Relaxed structures from a DFT study of the 180° domain wall on (11-20) in R3c LiNb0.636Ta0.364O3

They can include metastable forms and reference structures, such as a clean host or a free molecule. Learned potentials proposed many of the starting structures, and made any amorphous part.

The alloy with the wall at one place (Li44Nb28O132Ta16), relaxed in r2SCAN+rVV10:
220
Lattice="9.2064 2.9537 -0.0008 -9.2064 5.9074 0.0022 4.5985 1.4808 28.1218" pbc="T T T"
O -1.561 2.261 0.297
O 3.038 4.9 0.344
O -6.167 5.224 0.299
O -1.557 7.842 0.349
O 3.138 2.055 0.638
O -1.464 4.996 0.64
Nb 1.817 0.589 1.282
Ta -2.772 3.552 1.299
Li 0.211 3.574 1.309
Nb 4.11 3.569 1.255
Li 7.056 3.587 1.309
Li -4.412 6.526 1.315
Ta -0.474 6.508 1.268
Li 2.481 6.547 1.299
O 5.455 4.99 1.941
O 0.849 7.943 1.942
O 5.438 2.272 2.205
O 0.838 5.234 2.211
O 0.86 1.935 2.27
O -3.743 4.892 2.268
O -1.435 3.392 2.825
O -6.036 6.352 2.83
O 3.173 3.759 2.93
O -1.425 6.713 2.939
O 7.765 3.506 3.173
O 3.159 6.465 3.171
Ta -0.495 2.039 3.831
Li 2.523 2.082 3.819
Nb 6.375 2.05 3.827
Nb -5.118 4.999 3.829
Li -2.114 5.046 3.828
Nb 1.783 5.002 3.848
Li 4.781 4.996 3.837
Li 0.152 7.953 3.841
O 0.863 3.495 4.5
O -3.727 6.451 4.506
O 0.858 0.788 4.74
O -3.739 3.738 4.744
O 5.493 3.392 4.835
O 0.89 6.347 4.836
O 3.184 4.875 5.405
O -1.414 7.838 5.412
O -1.433 2.276 5.477
O -6.037 5.226 5.477
O 3.17 2.019 5.734
O -1.43 4.979 5.739
Ta 1.8 0.589 6.393
Ta -2.802 3.536 6.386
Li 0.186 3.538 6.408
Nb 4.086 3.542 6.404
Li 7.057 3.545 6.377
Li -4.394 6.499 6.396
Nb -0.525 6.51 6.393
Li 2.468 6.493 6.388
O 5.483 4.975 7.052
O 0.883 7.926 7.052
O 5.484 2.257 7.304
O 0.883 5.206 7.299
O 0.88 1.919 7.388
O -3.721 4.874 7.39
O -1.424 3.393 7.955
O 3.183 3.731 8.041
O -6.033 6.35 7.953
O -1.429 6.688 8.044
O 7.778 3.494 8.286
O 3.189 6.454 8.288
Li 2.457 2.07 8.945
Nb -5.115 5.014 8.934
Nb -0.524 2.052 8.951
Ta 6.4 2.06 8.957
Li -2.136 5.011 8.954
Nb 1.763 5.021 8.951
Li 4.778 5.018 8.95
Li 0.198 7.978 8.957
O 0.874 3.501 9.614
O -3.73 6.452 9.614
O 5.485 3.405 9.943
O 10.085 3.745 9.863
O 0.89 6.365 9.929
O 5.484 6.694 9.869
O 3.193 4.878 10.504
O -1.419 7.828 10.497
O 7.777 5.206 10.599
O 3.168 8.17 10.598
O 3.165 2.02 10.843
O -1.423 4.972 10.835
Nb 4.082 3.532 11.485
Li 7.072 3.516 11.515
Li 0.186 3.568 11.507
Li -4.382 6.512 11.509
Nb -0.531 6.48 11.518
Li 2.452 6.474 11.492
Nb 6.39 6.476 11.515
Ta 1.812 9.418 11.505
O 5.465 4.988 12.176
O 0.859 7.936 12.166
O 5.472 2.282 12.415
O 0.872 5.236 12.403
O 0.871 1.915 12.511
O -3.733 4.88 12.508
O -1.436 3.414 13.072
O 3.14 3.765 13.128
O -6.043 6.363 13.072
O -1.467 6.708 13.128
O 7.753 3.513 13.401
O 3.146 6.468 13.395
Li 2.524 2.101 14.02
Ta 8.753 5.018 14.028
Li -2.099 5.058 14.023
Li 4.776 5.058 14.049
Li 0.141 8.008 14.037
Nb 4.13 7.966 14.048
Nb 6.387 2.111 14.095
Ta 1.82 5.038 14.071
O 0.841 3.521 14.701
O -3.765 6.485 14.705
O 5.331 3.416 15.018
O 9.947 3.741 15.045
O 0.746 6.36 15.001
O 5.339 6.7 15.038
O 3.066 4.859 15.639
O -1.533 7.806 15.638
O 7.679 5.184 15.672
O 3.065 8.135 15.678
O 2.975 2.12 15.972
O -1.641 5.069 15.971
Li 8.254 3.538 16.639
Li -3.283 6.497 16.65
Li 3.664 6.5 16.648
Nb 6.63 6.503 16.588
Nb -0.309 6.552 16.632
Nb 2.014 9.471 16.594
Li 1.271 3.551 16.652
Ta 4.256 3.603 16.666
O 5.255 5.095 17.288
O 0.653 8.04 17.29
O 9.871 4.847 17.548
O 5.266 7.802 17.547
O 5.247 2.236 17.609
O 0.637 5.186 17.605
O 2.929 3.731 18.166
O -1.671 6.678 18.163
O 7.532 6.321 18.272
O 2.926 9.275 18.271
O 7.549 3.619 18.515
O 2.942 6.575 18.517
Li 3.584 2.081 19.175
Li -1.014 5.044 19.154
Ta 1.974 5.094 19.186
Li 5.951 5.087 19.17
Nb 8.935 5.055 19.172
Ta -2.613 8.025 19.159
Li 1.345 8.033 19.181
Nb 4.335 8.012 19.163
O 0.636 3.623 19.835
O -3.971 6.584 19.834
O 5.243 3.388 20.08
O 0.635 6.336 20.081
O 9.825 3.726 20.178
O 5.22 6.683 20.182
O 2.933 4.852 20.809
O 7.525 5.195 20.755
O -1.667 7.804 20.805
O 2.924 8.149 20.754
O 2.929 2.138 21.068
O -1.67 5.098 21.063
Li 1.335 3.583 21.743
Nb 4.322 3.595 21.73
Li 8.244 3.579 21.73
Li -3.287 6.536 21.733
Li 3.643 6.529 21.716
Nb 6.642 6.533 21.732
Ta -0.316 6.555 21.748
Nb 2.037 9.48 21.735
O 5.222 5.101 22.397
O 0.624 8.06 22.395
O 9.83 4.87 22.645
O 5.225 7.822 22.647
O 5.225 2.246 22.718
O 0.615 5.201 22.716
O 2.911 3.728 23.278
O -1.686 6.688 23.27
O 7.523 6.351 23.391
O 2.929 9.305 23.396
O 7.53 3.636 23.622
O 2.932 6.585 23.616
Li 3.604 2.13 24.28
Ta 6.597 2.138 24.288
Li 5.924 5.047 24.298
Li -0.967 5.077 24.283
Nb 2.012 5.085 24.264
Nb 8.935 5.067 24.286
Li 1.308 8 24.299
Nb 4.327 8.031 24.286
O -3.951 6.57 24.949
O 0.633 3.615 24.951
O 5.24 3.358 25.187
O 0.635 6.32 25.19
O 9.838 3.729 25.292
O 5.229 6.683 25.289
O 2.969 4.839 25.902
O 7.535 5.193 25.867
O -1.632 7.794 25.906
O 2.935 8.147 25.863
O 12.16 5.086 26.182
O 7.555 8.044 26.186
Li 1.3 3.543 26.825
Li 8.225 3.548 26.811
Li -3.278 6.491 26.834
Li 3.607 6.507 26.81
Nb 6.586 6.526 26.831
Nb 1.989 9.478 26.85
Ta 4.26 3.571 26.862
Ta -0.322 6.519 26.855
O 5.254 5.081 27.482
O 0.651 8.039 27.486
O 5.353 2.246 27.784
O 9.956 4.862 27.821
O 0.756 5.204 27.789
O 5.348 7.818 27.823

The alloy with the wall at one place (Li44Nb28O132Ta16), relaxed in r2SCAN+rVV10:
220
Lattice="9.2064 2.9537 -0.0007 -9.2064 5.9074 0.0013 4.5997 1.4785 28.1201" pbc="T T T"
O -1.556 2.258 0.299
O 3.04 4.874 0.34
O -6.167 5.214 0.297
O -1.557 7.842 0.344
O 3.14 2.036 0.634
O -1.466 4.996 0.627
Nb 1.792 0.583 1.281
Nb -2.819 3.54 1.286
Ta 4.125 3.535 1.255
Li 0.183 3.567 1.314
Li 7.084 3.585 1.303
Li -4.437 6.525 1.315
Nb -0.493 6.483 1.264
Li 2.464 6.537 1.296
O 5.441 4.987 1.946
O 0.847 7.941 1.947
O 5.427 2.285 2.215
O 0.826 5.231 2.219
O 0.859 1.928 2.256
O -3.747 4.883 2.251
O -1.44 3.393 2.824
O -6.042 6.347 2.829
O 3.153 3.763 2.933
O -1.45 6.711 2.925
O 7.753 3.503 3.177
O 3.144 6.462 3.18
Nb -0.531 2.062 3.837
Li 2.473 2.072 3.816
Nb -5.137 5.017 3.843
Li -2.131 5.023 3.83
Ta 1.808 4.989 3.838
Li 4.785 4.995 3.85
Li 0.183 7.952 3.833
Ta -2.805 7.957 3.852
O 0.862 3.488 4.498
O -3.743 6.443 4.494
O 0.869 0.772 4.732
O -3.735 3.728 4.727
O 5.479 3.394 4.845
O 0.872 6.343 4.853
O 3.168 4.878 5.406
O -1.438 7.827 5.398
O -1.434 2.254 5.473
O -6.041 5.208 5.477
O 3.167 2.02 5.721
O -1.432 4.97 5.727
Nb 1.753 0.593 6.394
Nb -2.849 3.548 6.391
Li 0.146 3.541 6.392
Nb 4.073 3.522 6.391
Li 7.045 3.542 6.379
Li -4.445 6.503 6.395
Ta -0.501 6.479 6.373
Li 2.477 6.49 6.392
O 5.467 4.985 7.055
O 0.853 7.934 7.056
O 5.46 2.268 7.31
O 0.855 5.226 7.319
O 0.87 1.932 7.37
O -3.734 4.886 7.366
O -1.424 3.396 7.942
O -6.033 6.349 7.937
O 3.156 3.732 8.04
O -1.447 6.696 8.038
O 7.754 3.498 8.277
O 3.163 6.453 8.277
Li 2.457 2.038 8.946
Nb -0.549 2.051 8.946
Nb -5.146 5.009 8.946
Li -2.146 4.995 8.948
Ta -2.798 7.934 8.945
Nb 1.779 4.994 8.967
Li 4.783 5.036 8.951
Li 0.194 7.987 8.957
O 0.846 3.51 9.613
O -3.758 6.456 9.608
O 10.066 3.757 9.846
O 5.468 6.711 9.847
O 5.46 3.39 9.954
O 0.854 6.353 9.959
O 3.155 4.895 10.51
O -1.454 7.846 10.509
O 7.732 5.228 10.57
O 3.125 8.182 10.57
O 3.132 2.034 10.834
O -1.462 4.989 10.838
Ta 4.133 3.533 11.469
Li 0.123 3.585 11.486
Li 7.102 3.572 11.466
Nb 10.995 3.571 11.521
Li -4.458 6.534 11.473
Ta -0.489 6.497 11.493
Li 2.509 6.527 11.463
Nb 6.387 6.525 11.524
O 5.428 5.003 12.142
O 0.817 7.959 12.143
O 0.721 1.94 12.439
O -3.885 4.892 12.441
O 5.319 2.266 12.481
O 0.726 5.221 12.482
O -1.552 3.377 13.078
O 3.055 3.722 13.106
O -6.162 6.33 13.082
O -1.554 6.668 13.114
O 7.548 3.595 13.416
O 2.95 6.555 13.419
Ta 1.976 5.023 14.032
Li 3.646 2.067 14.065
Li -1 5.014 14.081
Li 5.889 5.017 14.101
Nb 8.874 5.05 14.076
Nb -2.628 7.993 14.053
Li 1.279 7.973 14.091
Ta 4.257 8.002 14.074
O 0.651 3.606 14.719
O -3.964 6.556 14.722
O 5.254 3.361 14.998
O 9.829 3.708 15.04
O 0.659 6.308 14.994
O 5.232 6.661 15.044
O 7.529 5.199 15.613
O 2.925 8.148 15.611
O 2.929 4.833 15.712
O -1.675 7.79 15.708
O 2.939 2.133 15.949
O -1.67 5.084 15.951
Li 1.312 3.601 16.619
Ta 4.289 3.604 16.627
Li 8.201 3.56 16.61
Nb -0.287 6.549 16.624
Li 3.608 6.511 16.622
Nb 6.608 6.549 16.611
Li -3.287 6.551 16.613
Nb 2.018 9.502 16.616
O 5.222 5.105 17.285
O 0.62 8.054 17.28
O 9.826 4.866 17.511
O 5.217 7.819 17.522
O 5.213 2.248 17.626
O 0.609 5.195 17.62
O 2.912 3.717 18.177
O -1.69 6.664 18.177
O 7.516 6.33 18.259
O 2.909 9.293 18.253
O 7.53 3.621 18.511
O 2.911 6.579 18.514
Li 3.604 2.1 19.172
Nb 8.922 5.044 19.16
Li -1.004 5.055 19.161
Ta 1.988 5.06 19.175
Li 5.934 5.058 19.161
Ta -2.611 8.004 19.156
Li 1.334 8.003 19.176
Nb 4.321 7.993 19.183
O 0.617 3.615 19.825
O -3.986 6.575 19.828
O 5.231 3.386 20.082
O 0.616 6.327 20.084
O 9.83 3.722 20.164
O 5.217 6.667 20.161
O 7.522 5.189 20.74
O 2.915 8.155 20.734
O 2.917 4.857 20.817
O -1.687 7.808 20.809
O 2.919 2.145 21.067
O -1.691 5.088 21.057
Li 1.328 3.577 21.737
Nb 4.317 3.586 21.722
Li 8.199 3.568 21.727
Li -3.268 6.532 21.728
Nb -0.299 6.542 21.741
Li 3.62 6.527 21.718
Nb 6.642 6.524 21.732
Ta 2.004 9.492 21.733
O 5.216 5.098 22.392
O 0.627 8.053 22.387
O 9.828 4.847 22.641
O 5.219 7.809 22.638
O 5.214 2.24 22.717
O 0.605 5.194 22.712
O 2.901 3.721 23.282
O -1.699 6.68 23.272
O 7.53 6.345 23.381
O 2.927 9.289 23.385
O 7.525 3.628 23.613
O 2.923 6.575 23.618
Li 3.605 2.116 24.273
Ta 6.592 2.127 24.279
Li 5.914 5.037 24.295
Li -0.981 5.08 24.287
Nb 2.013 5.07 24.272
Nb 8.919 5.055 24.301
Li 1.315 7.988 24.303
Nb 4.323 8.025 24.273
O 0.633 3.603 24.944
O -3.961 6.563 24.945
O 5.229 3.353 25.183
O 0.624 6.311 25.188
O 9.836 3.717 25.291
O 5.229 6.679 25.293
O 7.536 5.181 25.85
O 2.962 4.835 25.906
O -1.645 7.793 25.903
O 2.93 8.138 25.86
O 12.152 5.083 26.176
O 7.547 8.032 26.177
Li 1.302 3.525 26.814
Li 8.198 3.538 26.802
Li -3.258 6.482 26.823
Li 3.599 6.499 26.796
Ta 6.576 6.522 26.839
Nb 1.996 9.47 26.843
Ta 4.262 3.561 26.862
Nb -0.328 6.521 26.852
O 5.258 5.074 27.477
O 0.654 8.024 27.484
O 5.348 2.227 27.769
O 9.955 4.857 27.822
O 0.752 5.176 27.773
O 5.358 7.806 27.823

The alloy with the wall at one place (Li44Nb28O132Ta16), relaxed in r2SCAN+rVV10:
220
Lattice="9.2064 2.9537 0 -9.2064 5.9074 0 4.5969 1.4806 28.1204" pbc="T T T"
O -1.56 2.261 0.3
O 3.04 4.874 0.337
O -6.171 5.217 0.299
O -1.557 7.843 0.34
O 3.136 2.037 0.634
O -1.469 4.996 0.627
Nb 1.789 0.581 1.273
Nb -2.824 3.541 1.28
Ta 4.125 3.534 1.255
Li 0.185 3.569 1.312
Li 7.082 3.585 1.301
Li -4.434 6.527 1.313
Nb -0.492 6.481 1.264
Li 2.464 6.537 1.294
O 5.438 4.99 1.945
O 0.842 7.946 1.947
O 5.429 2.287 2.211
O 0.827 5.233 2.213
O 0.855 1.928 2.263
O -3.75 4.883 2.257
O -1.444 3.394 2.828
O -6.047 6.35 2.833
O 3.147 3.763 2.927
O -1.456 6.711 2.918
O 7.754 3.509 3.175
O 3.144 6.468 3.177
Nb -0.529 2.066 3.83
Li 2.466 2.076 3.813
Nb -5.14 5.023 3.838
Li -2.138 5.028 3.825
Ta 1.81 4.992 3.84
Li 0.175 7.956 3.837
Li 4.776 4.998 3.85
Ta -2.803 7.96 3.853
O 0.857 3.494 4.499
O -3.748 6.448 4.494
O 0.864 0.779 4.743
O -3.74 3.733 4.735
O 5.48 3.404 4.833
O 0.871 6.352 4.841
O 3.173 4.88 5.389
O -1.433 7.828 5.382
O -1.437 2.258 5.481
O -6.043 5.21 5.486
O 3.157 2.018 5.714
O -1.444 4.97 5.72
Nb 1.762 0.578 6.394
Nb -2.836 3.527 6.381
Li 0.169 3.55 6.397
Nb 4.073 3.511 6.385
Li 7.046 3.525 6.373
Li -4.427 6.512 6.392
Ta -0.498 6.466 6.368
Li 2.47 6.473 6.385
O 5.456 4.993 7.053
O 0.841 7.941 7.054
O 5.453 2.279 7.292
O 0.847 5.238 7.303
O 0.86 1.922 7.392
O -3.741 4.878 7.383
O -1.442 3.411 7.96
O 3.128 3.756 8.006
O -6.049 6.363 7.956
O -1.475 6.718 8.008
O 7.737 3.515 8.275
O 3.141 6.47 8.271
Nb -0.518 2.062 8.936
Li 2.475 2.096 8.906
Nb -5.099 5.009 8.919
Li -2.121 5.049 8.907
Li 4.755 5.05 8.925
Li 0.162 8.01 8.931
Nb 1.791 5.031 8.983
Ta -2.79 7.966 8.951
O 0.836 3.522 9.592
O -3.767 6.469 9.59
O 5.342 3.395 9.884
O 9.947 3.742 9.918
O 0.732 6.362 9.894
O 5.345 6.695 9.914
O 3.067 4.855 10.513
O -1.537 7.811 10.52
O 7.66 5.179 10.565
O 3.059 8.129 10.562
O 2.956 2.118 10.861
O -1.636 5.069 10.86
Li 1.291 3.535 11.544
Li 8.24 3.535 11.531
Nb -2.627 3.563 11.491
Ta 4.28 3.566 11.505
Nb -7.217 6.498 11.469
Li -3.347 6.494 11.545
Ta -0.351 6.536 11.522
Li 3.644 6.48 11.525
O 5.251 5.08 12.161
O 0.644 8.04 12.166
O 0.653 1.886 12.433
O -3.948 4.836 12.43
O 5.232 2.224 12.486
O 0.641 5.186 12.494
O 2.933 3.727 13.04
O -1.672 6.676 13.049
O -1.678 3.359 13.153
O -6.279 6.31 13.151
O 7.538 3.608 13.398
O 2.944 6.567 13.401
Li 3.621 2.084 14.038
Ta 1.985 5.065 14.041
Nb 6.598 2.122 14.066
Li -1.027 5.032 14.055
Li 5.92 5.071 14.059
Nb 8.926 5.058 14.056
Li 1.31 8.032 14.05
Ta 4.296 8.012 14.061
O 0.632 3.623 14.719
O -3.981 6.572 14.718
O 5.228 3.381 14.965
O 0.633 6.333 14.964
O 9.812 3.72 15.06
O 5.214 6.676 15.063
O 7.521 5.188 15.632
O 2.919 8.139 15.626
O 2.922 4.84 15.694
O -1.68 7.805 15.694
O 2.928 2.138 15.948
O -1.68 5.093 15.949
Li 1.317 3.578 16.613
Ta 4.291 3.594 16.618
Li 8.226 3.572 16.608
Li -3.288 6.529 16.607
Nb -0.283 6.535 16.621
Li 3.636 6.521 16.621
Nb 6.624 6.526 16.604
Nb 2.03 9.483 16.613
O 5.213 5.103 17.277
O 0.613 8.05 17.274
O 9.825 4.865 17.519
O 5.214 7.82 17.53
O 5.22 2.248 17.607
O 0.618 5.192 17.602
O 2.915 3.723 18.166
O -1.686 6.67 18.166
O 7.512 6.336 18.268
O 2.905 9.298 18.262
O 7.527 3.624 18.51
O 2.908 6.581 18.515
Li 3.598 2.1 19.172
Nb 8.922 5.045 19.156
Li -1.014 5.055 19.165
Ta 1.992 5.06 19.176
Li 5.93 5.062 19.157
Ta -2.61 8.005 19.152
Li 1.333 8.005 19.175
Nb 4.324 7.994 19.178
O 0.619 3.62 19.821
O -3.985 6.58 19.824
O 5.227 3.385 20.075
O 0.613 6.324 20.077
O 9.826 3.723 20.167
O 5.214 6.667 20.165
O 7.52 5.189 20.744
O 2.913 8.155 20.738
O 2.92 4.858 20.814
O -1.684 7.809 20.803
O 2.917 2.147 21.066
O -1.694 5.09 21.057
Li 1.326 3.573 21.734
Nb 4.318 3.584 21.719
Li 8.204 3.571 21.724
Li -3.27 6.528 21.724
Nb -0.298 6.542 21.737
Li 3.624 6.532 21.715
Nb 6.641 6.523 21.73
Ta 2.003 9.491 21.728
O 5.215 5.096 22.392
O 0.625 8.053 22.386
O 9.826 4.848 22.64
O 5.216 7.811 22.638
O 5.215 2.239 22.713
O 0.606 5.194 22.709
O 2.902 3.721 23.281
O -1.698 6.681 23.27
O 7.526 6.347 23.381
O 2.924 9.29 23.385
O 7.523 3.628 23.612
O 2.921 6.575 23.617
Li 3.601 2.114 24.271
Ta 6.59 2.127 24.274
Li 5.914 5.04 24.295
Li -0.986 5.079 24.285
Nb 2.012 5.069 24.267
Nb 8.917 5.056 24.299
Li 1.316 7.992 24.302
Nb 4.321 8.027 24.272
O 0.63 3.607 24.941
O -3.964 6.566 24.943
O 5.227 3.354 25.182
O 0.622 6.314 25.188
O 9.833 3.719 25.29
O 5.226 6.682 25.292
O 7.533 5.182 25.848
O 2.959 4.837 25.906
O -1.649 7.795 25.903
O 2.926 8.139 25.858
O 12.149 5.085 26.174
O 7.544 8.035 26.176
Li 1.294 3.526 26.81
Li 8.197 3.543 26.8
Li -3.265 6.482 26.818
Nb -0.331 6.527 26.845
Li 3.599 6.504 26.794
Ta 6.576 6.524 26.84
Nb 1.995 9.472 26.843
Ta 4.257 3.566 26.857
O 5.255 5.075 27.476
O 0.651 8.025 27.484
O 5.343 2.23 27.769
O 9.953 4.858 27.818
O 0.746 5.179 27.773
O 5.356 7.808 27.819

The alloy with the wall at one place (Li44Nb28O132Ta16), relaxed in r2SCAN+rVV10:
220
Lattice="9.2064 2.9537 0 -9.2064 5.9074 0 4.5969 1.4806 28.1204" pbc="T T T"
O -1.543 2.261 0.3
O 3.052 4.876 0.339
O -6.154 5.217 0.298
O -1.545 7.845 0.343
O 3.151 2.039 0.635
O -1.454 4.998 0.628
Nb 1.803 0.586 1.279
Nb -2.81 3.545 1.283
Ta 4.137 3.538 1.255
Li 0.196 3.571 1.313
Li 7.095 3.588 1.301
Li -4.425 6.528 1.313
Nb -0.48 6.486 1.263
Li 2.477 6.54 1.296
O 5.454 4.99 1.946
O 0.86 7.946 1.947
O 5.441 2.287 2.213
O 0.84 5.233 2.217
O 0.869 1.93 2.258
O -3.737 4.885 2.253
O -1.431 3.398 2.827
O -6.032 6.352 2.833
O 3.167 3.766 2.932
O -1.435 6.714 2.924
O 7.765 3.508 3.177
O 3.157 6.467 3.181
Nb -0.523 2.069 3.836
Li 2.485 2.08 3.816
Nb -5.128 5.024 3.843
Li -2.119 5.031 3.832
Ta 1.822 4.993 3.839
Ta -2.792 7.961 3.849
Li 0.191 7.952 3.832
Li 4.793 4.995 3.851
O 0.877 3.488 4.496
O -3.728 6.444 4.493
O 0.877 0.772 4.735
O -3.726 3.729 4.731
O 5.495 3.397 4.841
O 0.887 6.346 4.849
O 3.185 4.878 5.402
O -1.421 7.829 5.394
O -1.416 2.26 5.479
O -6.024 5.213 5.485
O 3.179 2.015 5.725
O -1.421 4.968 5.731
Nb 1.761 0.595 6.388
Li 0.164 3.541 6.386
Nb 4.087 3.521 6.394
Li 7.061 3.543 6.382
Nb -2.84 3.551 6.388
Li -4.421 6.505 6.391
Ta -0.488 6.481 6.374
Li 2.496 6.492 6.392
O 5.485 4.984 7.054
O 0.871 7.932 7.055
O 5.481 2.264 7.305
O 0.873 5.218 7.308
O 0.878 1.927 7.379
O -3.724 4.881 7.377
O -1.419 3.401 7.963
O 3.176 3.734 8.031
O -6.03 6.358 7.958
O -1.43 6.699 8.029
O 7.778 3.504 8.286
O 3.184 6.458 8.281
Nb -5.143 5.029 8.949
Li -2.13 5.024 8.947
Li 4.772 5.019 8.945
Nb -0.536 2.069 8.951
Li 2.472 2.065 8.955
Nb 1.782 5.015 8.965
Ta -2.79 7.949 8.951
Li 0.182 7.979 8.959
O 0.877 3.501 9.613
O -3.728 6.444 9.608
O 5.484 3.397 9.941
O 10.091 3.745 9.859
O 0.878 6.361 9.936
O 5.486 6.69 9.858
O 3.191 4.878 10.491
O -1.417 7.826 10.49
O 7.78 5.205 10.607
O 3.172 8.156 10.602
O 3.176 2.017 10.841
O -1.43 4.968 10.841
Ta 4.119 3.526 11.479
Li 7.095 3.514 11.505
Nb 10.988 3.542 11.511
Li 0.182 3.562 11.519
Li -4.422 6.518 11.503
Ta -0.501 6.478 11.513
Li 2.491 6.475 11.495
Nb 6.388 6.491 11.493
O 5.461 4.991 12.161
O 0.845 7.944 12.159
O 5.466 2.291 12.415
O 0.859 5.245 12.402
O 0.866 1.925 12.506
O -3.742 4.878 12.508
O -1.44 3.413 13.082
O 3.138 3.771 13.117
O -6.045 6.364 13.074
O -1.472 6.716 13.123
O 7.753 3.521 13.398
O 3.144 6.47 13.392
Li 2.495 2.103 14.009
Li -2.076 5.062 14.024
Li 4.792 5.056 14.043
Li 0.154 8.02 14.045
Ta 4.136 7.973 14.042
Nb 6.406 2.092 14.097
Ta 1.841 5.028 14.067
Nb 8.712 5.027 14.057
O 0.847 3.523 14.697
O -3.768 6.478 14.706
O 5.338 3.411 15.011
O 9.947 3.743 15.047
O 0.747 6.356 14.997
O 5.343 6.697 15.034
O 3.067 4.859 15.64
O -1.534 7.808 15.632
O 7.664 5.18 15.687
O 3.071 8.133 15.675
O 2.975 2.121 15.966
O -1.641 5.07 15.973
Li 1.284 3.544 16.642
Li 8.257 3.533 16.643
Nb -0.293 6.54 16.625
Nb 6.603 6.524 16.602
Nb 2.018 9.467 16.582
Ta 4.27 3.592 16.653
Li -3.282 6.497 16.661
Li 3.65 6.496 16.653
O 5.254 5.089 17.289
O 0.656 8.036 17.284
O 9.874 4.845 17.548
O 5.25 2.233 17.605
O 0.641 5.179 17.601
O 5.262 7.797 17.551
O 2.934 3.724 18.162
O -1.667 6.676 18.157
O 7.537 6.318 18.273
O 2.927 9.274 18.264
O 7.557 3.615 18.513
O 2.939 6.569 18.515
Li 3.59 2.079 19.172
Li -1.014 5.047 19.157
Ta 1.987 5.079 19.18
Li 5.95 5.08 19.17
Nb 8.933 5.057 19.163
Ta -2.6 8.018 19.158
Li 1.351 8.031 19.174
Nb 4.322 8.013 19.185
O 0.638 3.62 19.833
O -3.965 6.581 19.83
O 5.247 3.387 20.072
O 0.634 6.331 20.075
O 9.835 3.726 20.184
O 5.22 6.677 20.179
O 7.529 5.185 20.75
O 2.926 8.15 20.746
O 2.934 4.851 20.809
O -1.668 7.805 20.804
O 2.935 2.142 21.067
O -1.674 5.089 21.055
Li 1.345 3.575 21.738
Nb 4.329 3.586 21.721
Li 8.219 3.571 21.723
Li -3.253 6.532 21.728
Nb -0.288 6.543 21.745
Li 3.643 6.528 21.713
Nb 6.65 6.527 21.727
Ta 2.012 9.492 21.732
O 5.225 5.096 22.393
O 0.638 8.05 22.393
O 9.844 4.851 22.647
O 5.234 7.816 22.644
O 5.23 2.241 22.713
O 0.621 5.194 22.708
O 2.916 3.723 23.279
O -1.684 6.682 23.269
O 7.536 6.346 23.382
O 2.935 9.29 23.39
O 7.539 3.628 23.612
O 2.937 6.575 23.618
Li 3.612 2.117 24.272
Ta 6.602 2.131 24.277
Li 5.925 5.044 24.295
Li -0.973 5.079 24.288
Nb 2.026 5.073 24.272
Nb 8.928 5.061 24.301
Li 1.328 7.994 24.306
Nb 4.333 8.031 24.274
O 0.644 3.608 24.943
O -3.949 6.568 24.946
O 5.243 3.356 25.182
O 0.637 6.313 25.187
O 9.845 3.722 25.294
O 5.239 6.684 25.296
O 2.975 4.837 25.906
O 7.546 5.183 25.851
O -1.633 7.795 25.901
O 2.939 8.139 25.862
O 12.164 5.086 26.176
O 7.558 8.035 26.177
Li 1.312 3.526 26.812
Li 8.212 3.542 26.801
Li -3.248 6.484 26.821
Nb -0.317 6.525 26.85
Li 3.613 6.504 26.795
Ta 6.587 6.525 26.839
Nb 2.007 9.474 26.842
Ta 4.273 3.564 26.861
O 5.269 5.076 27.477
O 0.665 8.026 27.484
O 5.36 2.229 27.769
O 9.969 4.86 27.822
O 0.763 5.179 27.772
O 5.37 7.809 27.823
